Relaxed structures from a DFT study of interstitial Ru in Ta2O5 (C2/c)

They can include metastable forms and reference structures, such as a clean host or a free molecule. Learned potentials proposed many of the starting structures, and made any amorphous part.

A periodic cell (O50RuTa20, charge +2), relaxed in r2SCAN:
71
Lattice="6.4114 -7.3006 0.0282 -7.7548 -2.4335 5.341 -5.068 -7.3006 -5.3974" pbc="T T T"
Ta -0.8 -13.43 -4.098
O -5.402 -6.788 -4.058
Ta -3.604 -10.93 -4.003
Ta -3.626 -6.135 -3.94
O -1.776 -14.96 -3.384
O -1.781 -10.073 -3.381
O 2.073 -11.804 -2.888
O -4.285 -9.461 -2.869
O -7.162 -10.027 -2.587
O -0.778 -7.55 -2.553
O -0.761 -12.432 -2.545
O -3.253 -11.81 -2.057
O 3.128 -9.383 -1.985
O -3.295 -6.934 -2.043
Ta -7.808 -8.545 -1.487
Ta -4.131 -13.395 -1.396
O -6.027 -12.645 -1.369
Ta -1.42 -10.923 -1.433
O -6.057 -7.807 -1.373
Ta -1.424 -6.057 -1.428
O 0.355 -10.218 -1.312
Ta -4.28 -8.515 -1.285
Ta 2.122 -6.051 -1.251
O 0.345 -5.348 -1.335
Ta 2.125 -10.9 -1.18
O -8.861 -11.813 -0.758
O -2.439 -14.258 -0.741
O -2.448 -9.381 -0.71
O 3.991 -6.916 -0.675
O -2.45 -4.512 -0.71
O -4.963 -14.96 -0.28
O -4.955 -10.036 -0.18
O 1.489 -7.576 -0.161
O -4.946 -5.173 -0.217
O 1.461 -2.699 -0.183
O -1.519 -11.908 0.131
O -7.854 -9.456 0.113
O -1.447 -7.024 0.134
O -1.437 -2.155 0.137
O -7.775 -14.255 0.188
Ru -5.937 -13.377 0.593
O -10.388 -10.091 0.619
O -4 -12.588 0.693
O -3.94 -7.661 0.662
O 2.511 -5.191 0.68
O -3.946 -2.798 0.652
Ta -8.607 -10.918 1.214
Ta -8.477 -6.125 1.248
Ta -2.053 -3.679 1.225
O -6.813 -11.683 1.339
O -0.333 -9.254 1.313
Ta -2.104 -8.528 1.251
O -6.719 -6.832 1.312
O -0.302 -4.391 1.338
Ta -4.961 -10.914 1.431
Ta 1.434 -8.556 1.401
Ta -4.947 -6.11 1.378
O -9.563 -7.64 1.94
O -3.137 -10.079 1.98
O -3.106 -5.217 1.974
O 0.769 -7.01 2.441
O -5.666 -9.442 2.51
O -5.63 -4.595 2.462
O -2.087 -7.566 2.829
O -8.518 -5.137 2.789
O -4.621 -2.079 3.322
O -4.591 -6.943 3.351
Ta -2.773 -10.919 3.932
Ta -2.792 -6.041 3.879
O -1.002 -10.227 3.994
Ta -5.64 -3.63 4.025

A periodic cell (O50RuTa20, charge +4, atomic moments summing to 1.9 μB), relaxed in r2SCAN:
71
Lattice="6.4114 -7.3006 0.0282 -7.7548 -2.4335 5.341 -5.068 -7.3006 -5.3974" pbc="T T T"
Ta -0.83 -13.457 -4.086
O -5.419 -6.789 -4.062
Ta -3.62 -10.888 -4
Ta -3.608 -6.27 -3.899
O -1.803 -14.954 -3.372
O -1.783 -10.074 -3.376
O 2.05 -11.826 -2.897
O -4.295 -9.421 -2.894
O -0.788 -12.422 -2.557
O -7.184 -10.023 -2.584
O -0.79 -7.539 -2.567
O -3.294 -11.809 -2.071
O 3.101 -9.346 -1.978
O -3.307 -6.934 -2.021
Ta -7.831 -8.557 -1.477
Ta -4.143 -13.392 -1.448
Ta -1.436 -10.915 -1.438
O -6.089 -7.794 -1.372
Ta -1.431 -6.033 -1.446
O 0.34 -10.23 -1.301
Ta -4.321 -8.522 -1.275
O 0.326 -5.311 -1.312
O -6.082 -12.774 -1.248
Ta 2.126 -10.864 -1.17
Ta 2.075 -6.04 -1.171
O -2.517 -14.266 -0.735
O -8.86 -11.827 -0.746
O -2.47 -9.371 -0.713
O 3.982 -6.895 -0.674
O -2.469 -4.496 -0.712
O -4.983 -14.928 -0.179
O -4.985 -10.027 -0.192
O 1.47 -7.579 -0.153
O -4.984 -5.162 -0.244
O 1.44 -2.713 -0.21
O -1.634 -11.909 0.12
O -7.849 -9.481 0.119
O -1.445 -6.997 0.134
O -1.428 -2.132 0.148
O -7.73 -14.209 0.177
O -10.373 -10.134 0.622
Ru -6.028 -13.474 0.67
O -4.211 -12.587 0.713
O -3.967 -7.648 0.657
O 2.52 -5.169 0.672
O -3.956 -2.797 0.65
Ta -8.547 -10.951 1.221
Ta -2.088 -8.488 1.198
Ta -8.547 -6.113 1.241
Ta -2.035 -3.647 1.208
O -0.348 -9.28 1.296
O -6.798 -6.823 1.284
Ta -5.032 -6.117 1.319
O -6.74 -11.728 1.404
Ta 1.408 -8.589 1.414
O -0.305 -4.389 1.369
Ta -4.935 -10.736 1.502
O -3.145 -10.061 1.979
O -9.61 -7.642 1.954
O -3.108 -5.212 1.953
O 0.716 -7.02 2.423
O -5.627 -4.606 2.444
O -5.734 -9.355 2.502
O -2.106 -7.59 2.82
O -8.573 -5.115 2.777
O -4.624 -6.943 3.345
O -4.641 -2.076 3.317
Ta -2.904 -6.042 3.726
Ta -2.756 -10.894 3.943
O -0.99 -10.218 4.003
Ta -5.64 -3.655 4.016

A periodic cell (O50RuTa20), relaxed in r2SCAN:
71
Lattice="6.4114 -7.3006 0.0282 -7.7548 -2.4335 5.341 -5.068 -7.3006 -5.3974" pbc="T T T"
Ta -0.817 -13.459 -4.107
Ta -3.612 -10.988 -3.985
O -5.418 -6.817 -4.032
Ta -3.666 -6.091 -3.913
O -1.807 -14.991 -3.36
O -1.795 -10.091 -3.403
O 2.021 -11.768 -2.894
O -4.29 -9.471 -2.853
O -0.775 -12.44 -2.561
O -7.187 -10.021 -2.565
O -0.835 -7.558 -2.54
O -3.246 -11.785 -2.015
O 3.164 -9.434 -2.014
O -3.325 -6.924 -2.024
Ta -7.834 -8.523 -1.457
O -6.086 -12.579 -1.407
Ta -1.403 -10.958 -1.409
O -6.063 -7.824 -1.362
Ta -1.45 -6.052 -1.413
O 0.325 -5.378 -1.362
O 0.356 -10.174 -1.348
Ta -4.287 -8.542 -1.274
Ta 2.105 -6.115 -1.288
Ta -4.184 -13.305 -1.206
Ta 2.1 -10.882 -1.159
O -2.429 -14.266 -0.704
O -8.906 -11.816 -0.738
O -2.445 -9.407 -0.686
O 3.912 -7.02 -0.672
O -2.459 -4.505 -0.696
O -5.007 -14.918 -0.23
O -4.957 -10.057 -0.185
O -4.927 -5.166 -0.211
O 1.44 -2.712 -0.15
O 1.408 -7.577 -0.125
O -8.03 -14.457 0.071
O -1.238 -11.936 0.119
O -7.889 -9.452 0.126
O -1.464 -7.031 0.142
O -1.444 -2.163 0.152
Ru -6.11 -13.296 0.54
O -3.588 -12.408 0.644
O -10.427 -10.063 0.634
O -3.946 -7.673 0.669
O 2.394 -5.261 0.715
O -3.975 -2.764 0.664
Ta -8.653 -10.921 1.224
O -6.854 -11.613 1.34
Ta -2.123 -8.549 1.272
O -6.678 -6.877 1.288
Ta -8.451 -6.111 1.264
Ta -2.098 -3.667 1.254
Ta -4.938 -11.046 1.378
O -0.353 -9.254 1.36
Ta -4.952 -6.123 1.391
O -0.34 -4.375 1.353
Ta 1.39 -8.475 1.483
O -3.115 -10.094 2.004
O -9.58 -7.617 1.962
O -3.125 -5.214 1.988
O -5.672 -9.538 2.522
O -5.646 -4.608 2.483
O 0.771 -7.002 2.587
O -2.104 -7.56 2.834
O -8.442 -5.169 2.842
O -4.645 -6.98 3.326
O -4.64 -2.101 3.361
Ta -2.78 -10.953 3.93
Ta -2.812 -6.053 3.915
O -1.02 -10.218 4.024
Ta -5.664 -3.642 4.051

A periodic cell (O50RuTa20, charge +1, atomic moments summing to 1 μB), relaxed in r2SCAN:
71
Lattice="6.4114 -7.3006 0.0282 -7.7548 -2.4335 5.341 -5.068 -7.3006 -5.3974" pbc="T T T"
Ta -0.814 -13.439 -4.103
Ta -3.613 -10.955 -3.994
O -5.418 -6.804 -4.043
Ta -3.652 -6.119 -3.916
O -1.8 -14.971 -3.374
O -1.799 -10.08 -3.389
O -4.297 -9.474 -2.854
O 2.063 -11.818 -2.84
O -0.772 -12.431 -2.555
O -7.178 -10.025 -2.57
O -0.809 -7.554 -2.536
O -3.253 -11.806 -2.033
O 3.138 -9.4 -1.983
O -3.314 -6.944 -2.024
Ta -7.831 -8.536 -1.469
O -6.054 -12.631 -1.376
Ta -1.422 -10.937 -1.417
O -6.069 -7.816 -1.366
Ta -1.446 -6.057 -1.411
Ta -4.171 -13.362 -1.326
O 0.347 -10.196 -1.321
Ta -4.298 -8.536 -1.271
Ta 2.105 -6.079 -1.264
O 0.327 -5.362 -1.336
Ta 2.103 -10.887 -1.156
O -2.442 -14.263 -0.728
O -8.884 -11.817 -0.744
O -2.456 -9.397 -0.693
O 3.95 -6.957 -0.671
O -2.459 -4.513 -0.689
O -4.985 -14.935 -0.238
O -4.967 -10.055 -0.173
O -4.952 -5.162 -0.197
O 1.441 -2.707 -0.166
O 1.447 -7.585 -0.145
O -7.905 -14.339 0.132
O -1.401 -11.918 0.131
O -7.876 -9.455 0.124
O -1.46 -7.034 0.146
O -1.447 -2.162 0.149
Ru -5.999 -13.342 0.632
O -10.415 -10.083 0.632
O -3.819 -12.53 0.667
O -3.953 -7.671 0.671
O 2.447 -5.226 0.697
O -3.96 -2.788 0.677
Ta -8.64 -10.914 1.228
Ta -2.077 -3.68 1.247
O -0.348 -9.258 1.34
Ta -2.122 -8.545 1.264
O -6.714 -6.849 1.3
Ta -8.491 -6.119 1.258
O -6.853 -11.656 1.363
Ta -4.966 -10.985 1.421
Ta 1.413 -8.534 1.434
Ta -4.966 -6.122 1.388
O -0.322 -4.39 1.355
O -3.139 -10.092 1.995
O -9.575 -7.639 1.961
O -3.122 -5.218 1.987
O -5.677 -9.487 2.521
O 0.761 -7.019 2.507
O -5.645 -4.603 2.481
O -2.105 -7.568 2.834
O -8.496 -5.147 2.813
O -4.623 -6.96 3.343
O -4.635 -2.09 3.345
Ta -2.782 -10.933 3.939
Ta -2.809 -6.05 3.897
O -1.014 -10.223 4.013
Ta -5.655 -3.636 4.042

A periodic cell (O50RuTa20, charge +3, atomic moments summing to 1 μB), relaxed in r2SCAN:
71
Lattice="6.4114 -7.3006 0.0282 -7.7548 -2.4335 5.341 -5.068 -7.3006 -5.3974" pbc="T T T"
Ta -0.828 -13.45 -4.079
O -5.423 -6.806 -4.058
Ta -3.63 -10.907 -3.996
Ta -3.637 -6.206 -3.909
O -1.806 -14.967 -3.375
O -1.784 -10.073 -3.38
O 2.036 -11.828 -2.899
O -4.297 -9.436 -2.878
O -7.189 -10.025 -2.582
O -0.782 -7.547 -2.558
O -0.787 -12.429 -2.546
O -3.281 -11.802 -2.066
O 3.103 -9.359 -1.977
O -3.307 -6.93 -2.033
Ta -7.836 -8.548 -1.478
Ta -4.149 -13.378 -1.424
O -6.065 -12.695 -1.358
Ta -1.435 -10.906 -1.434
O -6.088 -7.797 -1.375
Ta -1.43 -6.038 -1.445
O 0.34 -10.22 -1.309
Ta -4.313 -8.509 -1.279
O 0.33 -5.32 -1.324
Ta 2.117 -10.897 -1.202
Ta 2.093 -6.032 -1.197
O -2.494 -14.259 -0.732
O -8.866 -11.823 -0.74
O -2.468 -9.367 -0.713
O 3.967 -6.914 -0.671
O -2.469 -4.505 -0.715
O -4.985 -14.94 -0.23
O -4.98 -10.018 -0.188
O 1.462 -7.571 -0.154
O -4.975 -5.161 -0.222
O 1.443 -2.703 -0.19
O -1.598 -11.899 0.124
O -7.851 -9.472 0.119
O -1.451 -7 0.132
O -7.792 -14.284 0.166
O -1.443 -2.15 0.153
Ru -6.029 -13.455 0.581
O -10.375 -10.109 0.635
O -3.961 -2.799 0.646
O -4.14 -12.581 0.707
O -3.965 -7.649 0.659
O 2.497 -5.184 0.684
Ta -8.566 -10.94 1.219
Ta -2.097 -8.488 1.219
Ta -8.539 -6.108 1.243
Ta -2.073 -3.673 1.226
O -0.352 -9.264 1.305
O -6.781 -6.811 1.298
O -6.746 -11.728 1.353
Ta 1.417 -8.579 1.402
Ta -5.007 -6.109 1.357
O -0.32 -4.384 1.354
Ta -4.929 -10.778 1.481
O -9.596 -7.642 1.95
O -3.145 -10.065 1.978
O -3.131 -5.219 1.97
O 0.742 -7.018 2.442
O -5.72 -9.392 2.508
O -5.643 -4.597 2.466
O -2.105 -7.579 2.828
O -8.564 -5.121 2.786
O -4.621 -6.946 3.344
O -4.642 -2.078 3.327
Ta -2.85 -6.04 3.818
Ta -2.778 -10.913 3.957
O -1.008 -10.22 4.012
Ta -5.653 -3.636 4.03

A periodic cell (O50RuTa20, charge +6, atomic moments summing to 1.9 μB), relaxed in r2SCAN:
71
Lattice="6.4114 -7.3006 0.0282 -7.7548 -2.4335 5.341 -5.068 -7.3006 -5.3974" pbc="T T T"
O -5.398 -6.773 -4.069
Ta -0.851 -13.502 -4.043
Ta -3.595 -10.874 -4.008
Ta -3.568 -6.403 -3.783
O -1.751 -10.083 -3.369
O -1.804 -14.979 -3.33
O 1.99 -11.805 -2.959
O -4.255 -9.389 -2.91
O -7.177 -10.047 -2.56
O -0.806 -7.544 -2.553
O -0.781 -12.434 -2.541
O -3.274 -11.788 -2.082
O 3.118 -9.358 -1.986
O -3.326 -6.932 -1.955
Ta -4.107 -13.338 -1.451
Ta -7.825 -8.587 -1.458
Ta -1.408 -10.908 -1.417
O -6.086 -7.82 -1.352
Ta -1.39 -6.01 -1.417
O 0.366 -10.222 -1.313
O 0.354 -5.302 -1.297
O -6.086 -12.809 -1.201
Ta -4.337 -8.597 -1.231
Ta 2.098 -6.061 -1.152
Ta 2.146 -10.858 -1.127
O -2.574 -14.299 -0.704
O -8.829 -11.86 -0.73
O -2.452 -9.371 -0.689
O 4.01 -6.886 -0.656
O -2.449 -4.483 -0.707
O -4.987 -5.184 -0.284
O -4.985 -10.09 -0.193
O 1.461 -2.732 -0.233
O 1.486 -7.573 -0.12
O -5.067 -14.868 -0.05
O -1.652 -11.93 0.121
O -7.824 -9.51 0.146
O -7.707 -14.188 0.238
O -1.418 -6.971 0.167
O -1.403 -2.107 0.175
O -10.348 -10.159 0.616
O -3.953 -2.798 0.645
Ru -6.08 -13.487 0.668
O -4.236 -12.596 0.707
O -3.966 -7.672 0.671
O 2.561 -5.167 0.68
Ta -8.535 -10.951 1.237
Ta -2.064 -8.455 1.203
Ta -1.992 -3.623 1.205
O -0.348 -9.294 1.298
O -6.832 -6.853 1.264
Ta -8.57 -6.117 1.254
Ta -5.078 -6.149 1.273
O -6.684 -11.804 1.371
Ta 1.395 -8.597 1.442
O -0.278 -4.384 1.388
Ta -4.864 -10.725 1.55
O -3.089 -5.218 1.912
O -3.114 -10.057 1.998
O -9.654 -7.658 1.98
O -5.606 -4.63 2.41
O -5.746 -9.382 2.513
O 0.713 -7.034 2.469
O -8.567 -5.122 2.793
O -2.08 -7.607 2.868
O -4.617 -6.952 3.322
O -4.628 -2.101 3.327
Ta -2.936 -6.02 3.621
Ta -2.711 -10.885 3.957
O -0.953 -10.216 4.013
Ta -5.621 -3.693 3.988

A periodic cell (O50RuTa20, charge +5, atomic moments summing to 2.8 μB), relaxed in r2SCAN:
71
Lattice="6.4114 -7.3006 0.0282 -7.7548 -2.4335 5.341 -5.068 -7.3006 -5.3974" pbc="T T T"
Ta -0.832 -13.463 -4.074
O -5.409 -6.783 -4.054
Ta -3.614 -10.883 -4.01
Ta -3.584 -6.351 -3.861
O -1.804 -14.957 -3.363
O -1.774 -10.074 -3.38
O 2.001 -11.796 -2.96
O -4.279 -9.405 -2.906
O -7.183 -10.034 -2.579
O -0.812 -7.538 -2.576
O -0.792 -12.425 -2.549
O -3.292 -11.801 -2.077
O 3.104 -9.349 -1.989
O -3.327 -6.916 -2.002
Ta -7.828 -8.568 -1.48
Ta -4.119 -13.375 -1.446
Ta -1.43 -10.912 -1.432
O -6.089 -7.804 -1.367
Ta -1.413 -6.016 -1.443
O 0.351 -10.227 -1.323
Ta -4.329 -8.55 -1.262
O 0.335 -5.301 -1.311
O -6.083 -12.785 -1.2
Ta 2.133 -10.856 -1.152
Ta 2.079 -6.051 -1.16
O -8.854 -11.833 -0.753
O -2.542 -14.282 -0.722
O -2.464 -9.366 -0.71
O 3.988 -6.893 -0.67
O -2.466 -4.489 -0.718
O -4.986 -5.172 -0.277
O -4.99 -10.043 -0.197
O 1.448 -2.72 -0.226
O -5.047 -14.877 -0.093
O 1.466 -7.577 -0.144
O -1.643 -11.915 0.118
O -7.845 -9.491 0.122
O -1.433 -6.981 0.137
O -7.742 -14.19 0.201
O -1.422 -2.128 0.16
O -10.369 -10.147 0.596
O -3.961 -2.798 0.637
Ru -6.058 -13.436 0.679
O -4.221 -12.568 0.705
O -3.964 -7.655 0.657
O 2.527 -5.169 0.673
Ta -8.554 -10.949 1.214
Ta -2.07 -8.467 1.193
Ta -8.555 -6.114 1.246
Ta -2.022 -3.647 1.207
O -0.345 -9.284 1.289
O -6.811 -6.832 1.271
Ta -5.048 -6.129 1.288
O -6.718 -11.736 1.365
Ta 1.405 -8.587 1.424
O -0.298 -4.39 1.374
Ta -4.889 -10.707 1.522
O -3.105 -5.217 1.944
O -3.125 -10.049 1.987
O -9.635 -7.644 1.962
O 0.708 -7.028 2.447
O -5.628 -4.615 2.409
O -5.746 -9.359 2.504
O -2.09 -7.59 2.831
O -8.574 -5.116 2.781
O -4.629 -6.948 3.333
O -4.637 -2.088 3.314
Ta -2.934 -6.051 3.695
Ta -2.741 -10.891 3.955
O -0.978 -10.216 4.004
Ta -5.637 -3.676 3.983

A periodic cell (O120RuTa48, charge +2), relaxed in r2SCAN:
169
Lattice="-12.8228 0 -0.0563 -3.7247 7.3006 -10.7666 -3.7247 -7.3006 -10.7666" pbc="T T T"
O -17.823 -0.365 -20.897
O -7.781 0.498 -20.182
O -10.577 -0.362 -19.53
O -13.081 0.267 -19.019
O -15.993 -0.265 -18.754
O -12.08 -2.088 -18.174
O -18.503 0.362 -18.221
Ta -10.236 -1.218 -17.575
Ta -16.632 1.239 -17.626
O -8.461 -0.502 -17.498
Ta -13.083 1.239 -17.453
O -14.864 1.946 -17.549
Ta -6.69 -1.212 -17.404
O -17.668 -2.085 -16.885
O -11.254 0.339 -16.86
O -17.666 2.777 -16.896
O -13.773 -0.266 -16.351
O -7.357 -2.713 -16.298
O -7.347 2.149 -16.318
O -16.643 0.275 -16.059
O -10.236 -2.168 -16.003
O -10.235 2.702 -16.025
O -12.754 -2.778 -15.49
O -6.338 -0.345 -15.468
O -12.742 2.078 -15.502
Ta -10.914 -3.672 -14.9
Ta -17.315 -1.22 -14.948
Ta -10.907 1.195 -14.913
O -15.533 2.91 -14.851
Ta -17.298 3.621 -14.93
O -9.137 -4.382 -14.807
O -15.544 -1.936 -14.84
Ta -13.77 -1.212 -14.783
O -9.128 0.489 -14.821
Ta -13.756 3.623 -14.77
Ta -7.37 -3.675 -14.73
Ta -7.358 1.198 -14.726
O -11.925 -0.35 -14.17
O -11.92 4.512 -14.182
O -5.508 -2.779 -14.134
O -5.511 2.087 -14.15
O -14.439 -4.593 -13.734
O -14.434 5.127 -13.661
O -8.028 -2.167 -13.622
O -14.433 0.269 -13.645
O -8.017 2.706 -13.621
O -17.326 -0.267 -13.373
O -17.317 4.594 -13.369
O -17.301 -5.134 -13.349
O -10.919 -2.706 -13.328
O -10.909 2.159 -13.344
O -6.987 -4.513 -12.76
O -13.409 -2.077 -12.836
O -7.013 0.346 -12.787
O -13.42 2.774 -12.814
O -7.006 5.22 -12.777
Ta -11.553 -6.117 -12.255
Ta -14.283 -3.673 -12.182
Ta -5.187 -3.609 -12.245
O -16.174 -2.916 -12.15
Ta -11.568 -1.18 -12.229
Ta -5.167 1.244 -12.201
O -16.213 1.936 -12.159
Ta -11.575 3.664 -12.233
Ta -5.161 6.098 -12.194
O -9.793 -5.369 -12.13
Ta -8.028 -1.196 -12.059
O -9.804 -0.487 -12.127
Ta -14.434 1.24 -12.077
O -9.801 4.372 -12.138
Ta -14.434 6.082 -12.093
Ta -8.019 -6.073 -12.028
Ta -8.023 3.67 -12.047
O -12.585 -4.526 -11.526
O -6.186 -2.083 -11.473
O -12.602 0.346 -11.49
O -6.186 2.782 -11.462
O -12.594 5.21 -11.494
O -15.102 -5.227 -11.045
O -15.105 -0.291 -10.958
O -15.103 4.591 -10.961
O -8.693 -2.705 -10.938
O -8.698 2.169 -10.93
O -8.674 7.033 -10.916
O -11.59 -7.041 -10.664
O -11.654 -2.174 -10.661
O -11.587 2.703 -10.658
O -5.178 0.281 -10.626
O -5.174 5.141 -10.622
O -5.1 -4.537 -10.547
Ru -16.083 -3.64 -10.183
O -7.634 -5.204 -10.098
O -14.144 -2.849 -10.089
O -7.708 -0.343 -10.097
O -14.099 2.08 -10.124
O -7.682 4.518 -10.097
Ta -5.866 -6.146 -9.486
Ta -12.209 -3.686 -9.517
Ta -5.932 -1.167 -9.503
Ta -12.254 1.213 -9.543
Ta -5.843 3.63 -9.51
O -10.475 5.345 -9.452
Ta -12.248 6.044 -9.546
Ta -15.091 -6.172 -9.355
O -10.452 -4.398 -9.449
Ta -8.681 -3.659 -9.362
O -4.137 -1.934 -9.386
O -10.484 0.495 -9.449
O -4.066 2.928 -9.419
Ta -15.113 3.63 -9.39
Ta -8.706 6.045 -9.352
Ta -15.107 -1.17 -9.35
Ta -8.722 1.232 -9.347
O -13.289 -5.213 -8.826
O -6.862 -2.775 -8.778
O -13.284 -0.35 -8.803
O -6.866 2.091 -8.77
O -13.269 4.516 -8.804
O -2.987 -4.525 -8.268
O -9.37 -2.168 -8.262
O -2.995 0.29 -8.207
O -9.381 2.72 -8.244
O -2.953 5.139 -8.214
O -12.248 -2.708 -7.969
O -12.261 2.163 -7.968
O -5.832 -5.142 -7.939
O -5.851 -0.251 -7.925
O -5.847 4.592 -7.937
O -8.339 -4.52 -7.418
O -14.77 -2.083 -7.426
O -8.358 0.348 -7.412
O -14.77 2.782 -7.433
Ta -12.929 3.666 -6.853
Ta -6.507 -3.64 -6.827
Ta -12.924 -1.194 -6.843
O -11.146 -0.498 -6.767
Ta -6.526 1.257 -6.811
O -11.153 4.379 -6.756
O -4.726 -2.922 -6.731
Ta -9.372 -1.205 -6.688
O -4.742 1.951 -6.716
Ta -9.38 3.678 -6.664
Ta -2.959 -3.603 -6.57
Ta -2.969 1.255 -6.624
O -7.523 -2.091 -6.103
O -13.939 0.348 -6.111
O -7.535 2.792 -6.082
O -10.031 -2.715 -5.574
O -10.03 2.141 -5.582
O -3.624 -0.263 -5.519
O -12.924 -2.172 -5.285
O -6.521 0.268 -5.256
O -12.931 2.705 -5.28
O -2.612 -2.779 -4.702
O -9.016 -0.374 -4.741
O -2.612 2.087 -4.685
Ta -7.166 -1.262 -4.166
Ta -13.582 1.199 -4.164
O -5.392 -1.949 -4.057
O -11.815 0.478 -4.09
Ta -10.026 1.153 -4.029
Ta -3.626 -1.217 -3.945
O -1.782 -0.34 -3.373
O -8.202 2.072 -3.415
O -4.295 0.279 -2.841
O -7.17 -0.294 -2.584
O -9.696 0.34 -2.058
O -12.482 -0.504 -1.402
O -2.432 0.373 -0.685

A periodic cell (O120RuTa48, charge +4, atomic moments summing to 1.9 μB), relaxed in r2SCAN:
169
Lattice="-12.8228 0 -0.0563 -3.7247 7.3006 -10.7666 -3.7247 -7.3006 -10.7666" pbc="T T T"
O -17.832 -0.389 -20.894
O -7.787 0.504 -20.182
Ta -18.801 1.018 -20.057
O -10.565 -0.364 -19.517
O -13.071 0.266 -19.026
O -16.009 -0.254 -18.756
O -12.081 -2.09 -18.167
O -18.514 0.367 -18.195
Ta -10.229 -1.235 -17.552
Ta -16.602 1.274 -17.636
O -14.845 1.962 -17.553
O -8.465 -0.5 -17.483
Ta -13.061 1.23 -17.458
Ta -6.705 -1.236 -17.379
O -17.677 -2.082 -16.871
O -11.255 0.329 -16.853
O -17.66 2.787 -16.896
O -13.786 -0.266 -16.363
O -7.392 -2.73 -16.301
O -7.338 2.153 -16.319
O -16.621 0.301 -16.057
O -10.237 -2.173 -15.973
O -10.228 2.689 -16.027
O -12.767 -2.777 -15.484
O -6.336 -0.351 -15.465
O -12.733 2.067 -15.503
Ta -17.293 -1.165 -14.974
Ta -10.965 -3.663 -14.884
Ta -10.898 1.192 -14.907
Ta -17.28 3.606 -14.908
O -9.181 -4.404 -14.797
O -15.55 -1.941 -14.82
Ta -13.785 -1.196 -14.787
O -9.123 0.483 -14.807
O -15.521 2.898 -14.847
Ta -13.742 3.615 -14.784
Ta -7.448 -3.682 -14.73
Ta -7.357 1.203 -14.724
O -11.929 -0.362 -14.152
O -11.914 4.508 -14.185
O -5.494 -2.775 -14.136
O -5.504 2.081 -14.144
O -14.485 -4.603 -13.735
O -14.429 0.284 -13.651
O -14.437 5.125 -13.686
O -8.018 -2.173 -13.611
O -8.006 2.71 -13.622
O -17.325 -0.273 -13.365
O -17.311 4.591 -13.356
O -17.311 -5.155 -13.343
O -10.952 -2.717 -13.301
O -10.905 2.156 -13.337
O -7.004 -4.515 -12.752
O -13.453 -2.087 -12.836
O -7.01 0.342 -12.776
O -13.41 2.79 -12.816
O -7 5.225 -12.768
Ta -5.279 -3.606 -12.381
Ta -11.569 -6.146 -12.256
Ta -14.283 -3.68 -12.214
Ta -11.579 -1.165 -12.226
Ta -5.158 1.239 -12.189
O -16.212 1.945 -12.165
Ta -11.557 3.683 -12.25
Ta -5.152 6.098 -12.185
O -9.815 -5.374 -12.107
O -9.81 -0.508 -12.096
Ta -14.426 1.268 -12.088
O -9.788 4.379 -12.138
Ta -14.439 6.056 -12.111
Ta -8.056 -6.106 -11.991
O -16.217 -3.035 -12.016
Ta -8.019 -1.19 -12.041
Ta -8.011 3.664 -12.042
O -12.648 -4.532 -11.507
O -6.18 -2.099 -11.463
O -12.6 0.362 -11.489
O -6.178 2.775 -11.451
O -12.591 5.215 -11.493
O -15.107 -0.252 -10.958
O -15.104 4.582 -10.968
O -15.12 -5.183 -10.927
O -8.69 -2.712 -10.938
O -8.689 2.158 -10.932
O -8.674 7.015 -10.902
O -11.608 -7.044 -10.653
O -11.763 -2.178 -10.662
O -11.564 2.73 -10.652
O -5.14 0.255 -10.619
O -5.177 5.149 -10.608
O -5.038 -4.479 -10.542
O -7.614 -5.196 -10.101
Ru -16.163 -3.723 -10.088
O -14.353 -2.841 -10.06
O -7.673 -0.356 -10.086
O -14.091 2.092 -10.12
O -7.678 4.512 -10.085
Ta -12.217 1.263 -9.561
Ta -5.891 -6.173 -9.484
Ta -12.226 -3.69 -9.52
Ta -5.893 -1.177 -9.497
Ta -5.834 3.631 -9.5
Ta -12.236 6.029 -9.535
O -10.477 -4.37 -9.442
Ta -8.678 -3.644 -9.356
O -10.474 0.491 -9.448
O -4.062 2.929 -9.408
Ta -15.112 3.633 -9.387
O -10.471 5.324 -9.437
O -4.065 -1.969 -9.333
Ta -15.075 -0.992 -9.291
Ta -8.708 1.229 -9.345
Ta -8.707 6.015 -9.325
O -13.309 -5.216 -8.807
O -6.852 -2.774 -8.779
O -13.282 -0.331 -8.801
O -6.861 2.086 -8.763
O -13.269 4.517 -8.795
O -3 -4.524 -8.267
O -9.368 -2.161 -8.273
O -3.054 0.365 -8.203
O -9.38 2.714 -8.245
O -2.945 5.158 -8.214
O -5.826 -5.135 -7.96
O -12.29 -2.701 -7.981
O -12.262 2.166 -7.958
O -5.838 -0.252 -7.925
O -5.848 4.586 -7.919
O -8.332 -4.522 -7.424
O -14.783 -2.055 -7.412
O -8.351 0.343 -7.406
O -14.777 2.79 -7.416
Ta -6.504 -3.65 -6.828
Ta -12.926 -1.2 -6.815
O -11.144 -0.508 -6.762
Ta -6.541 1.255 -6.808
Ta -12.933 3.663 -6.838
O -4.718 -2.93 -6.726
Ta -9.371 -1.211 -6.69
O -4.758 1.972 -6.684
Ta -9.393 3.664 -6.659
O -11.16 4.378 -6.746
Ta -2.994 1.305 -6.559
Ta -2.949 -3.566 -6.52
O -7.514 -2.097 -6.097
O -13.947 0.349 -6.105
O -7.548 2.787 -6.071
O -10.021 -2.729 -5.59
O -10.04 2.132 -5.576
O -3.624 -0.259 -5.513
O -12.919 -2.176 -5.265
O -12.943 2.702 -5.262
O -6.525 0.267 -5.249
O -2.612 -2.776 -4.694
O -9.019 -0.384 -4.743
O -2.634 2.1 -4.665
Ta -7.15 -1.27 -4.177
Ta -13.569 1.18 -4.169
O -11.817 0.456 -4.086
O -5.385 -1.953 -4.048
Ta -10.024 1.127 -4.034
Ta -3.625 -1.199 -3.924
O -1.787 -0.343 -3.365
O -8.239 2.071 -3.397
O -4.306 0.288 -2.831
O -7.181 -0.299 -2.58
O -9.715 0.34 -2.051
O -12.477 -0.502 -1.394
O -2.424 0.393 -0.676
